Relaxed structures: GaAs0.75Sb0.25/AlAs on GaAs0.6P0.4(001)

Each layer is strained to the substrate's lattice, and an alloy is one quasirandom cell.

Bulk GaAs0.75Sb0.25, strained in its (001) plane (12 As, 16 Ga and 4 Sb atoms), relaxed in r2SCAN+rVV10:
32
Lattice="7.8701 0 0 0 7.8701 0 0 0 11.8799" pbc="T T T"
Ga 0.099 3.922 0.663
Ga 3.833 3.936 0.685
Ga 0.021 0.016 0.751
Ga 3.916 0.001 0.768
As 1.955 0.016 2.206
As 5.918 0.026 2.206
As 1.951 3.913 2.198
Sb 5.915 3.922 2.202
Ga 1.897 5.898 3.581
Ga 1.964 1.963 3.668
Ga 6.001 5.996 3.707
Ga 5.902 1.889 3.789
As 3.886 1.949 5.175
As 0.046 1.952 5.17
As 0.062 5.916 5.163
Sb 3.901 5.913 5.175
Ga 0.082 3.934 6.602
Ga 0.097 7.869 6.62
Ga 3.83 0.086 6.71
Ga 3.848 3.842 6.69
As 1.941 0.015 8.186
Sb 5.919 0.013 8.197
As 1.944 3.921 8.183
Sb 5.921 3.919 8.2
Ga 1.949 1.954 9.64
Ga 1.964 5.919 9.623
Ga 5.915 1.966 9.846
Ga 5.898 5.902 9.822
As 0.056 1.948 11.163
As 3.878 1.95 11.162
As 0.051 5.923 11.163
As 3.877 5.922 11.163

Bulk AlAs, strained in its (001) plane (AlAs), relaxed in r2SCAN+rVV10:
{"group": "I-4m2", "cell": {"a": 3.935, "c": 5.761}, "sites": [["Al", "2d", 0, 0.5, 0.75], ["As", "2b", 0, 0, 0.5]]}

A superlattice of the two layers (24 Al, 42 As, 24 Ga and 6 Sb atoms), relaxed in r2SCAN:
96
Lattice="7.8701 0 0 0 7.8701 0 0 0 35.1124" pbc="T T T"
Ga 0.065 3.906 0.655
Ga 3.859 3.937 0.697
Ga 3.947 0.003 0.793
Ga 7.862 0.029 0.754
As 1.95 0.02 2.19
As 5.925 0.031 2.246
As 1.942 3.909 2.172
Sb 5.917 3.917 2.236
Ga 1.895 5.896 3.567
Ga 1.962 1.966 3.661
Ga 6.008 5.995 3.73
Ga 5.901 1.89 3.824
As 3.875 1.95 5.188
As 0.054 1.953 5.184
As 0.074 5.916 5.173
Sb 3.894 5.91 5.177
Ga 0.083 3.935 6.615
Ga 0.098 7.868 6.632
Ga 3.823 0.082 6.719
Ga 3.844 3.844 6.703
As 1.939 0.015 8.2
Sb 5.915 0.011 8.208
As 1.944 3.923 8.197
Sb 5.919 3.92 8.214
Ga 1.961 5.919 9.635
Ga 1.949 1.955 9.652
Ga 5.894 5.902 9.843
Ga 5.914 1.964 9.862
As 0.06 1.949 11.177
As 3.872 1.95 11.179
As 0.054 5.921 11.18
As 3.868 5.923 11.18
Ga 0.028 0.017 12.646
Ga 0.103 3.92 12.565
Ga 3.818 3.937 12.583
Ga 3.904 0.001 12.669
As 1.95 0.013 14.126
As 5.917 0.026 14.08
As 1.946 3.914 14.12
Sb 5.909 3.923 14.079
Ga 1.891 5.899 15.518
Ga 1.96 1.961 15.597
Ga 5.997 6 15.574
Ga 5.9 1.887 15.655
As 0.011 1.95 17.075
As 3.917 1.944 17.077
As 0.023 5.92 17.073
Sb 3.928 5.916 17.078
Al 0.023 0.002 18.535
Al 7.868 3.932 18.501
Al 3.916 0.094 18.639
Al 3.942 3.832 18.602
As 1.941 0.018 20.041
As 5.932 0.016 20.002
As 1.944 3.917 19.994
As 5.932 3.916 19.999
Al 1.968 5.891 21.437
Al 5.907 5.901 21.426
Al 1.944 1.979 21.473
Al 5.933 1.967 21.461
As 0 1.97 22.927
As 3.941 1.971 22.877
As 0 5.899 22.88
As 3.94 5.9 22.872
Al 3.938 -0.001 24.317
Al 0.001 3.946 24.34
Al 3.94 3.936 24.32
Al 0.003 7.859 24.336
As 1.975 3.939 25.767
As 5.901 3.939 25.767
As 1.975 7.867 25.767
As 5.901 7.868 25.768
Al 1.971 1.969 27.206
Al 5.904 1.971 27.204
Al 1.972 5.902 27.209
Al 5.903 5.901 27.207
As 0.001 1.973 28.646
As 3.939 1.973 28.646
As 0.001 5.899 28.646
As 3.939 5.898 28.645
Al 7.864 0 30.078
Al 0.004 3.937 30.097
Al 3.936 3.939 30.093
Al 3.945 7.868 30.073
As 1.973 3.941 31.543
As 5.901 3.941 31.536
As 1.973 7.866 31.492
As 5.901 7.866 31.526
Al 1.983 1.942 32.945
Al 5.892 1.965 32.964
Al 1.968 5.93 32.964
Al 5.902 5.906 32.983
As 0.011 1.94 34.357
As 3.928 1.945 34.411
As 0.009 5.928 34.41
As 3.926 5.93 34.415
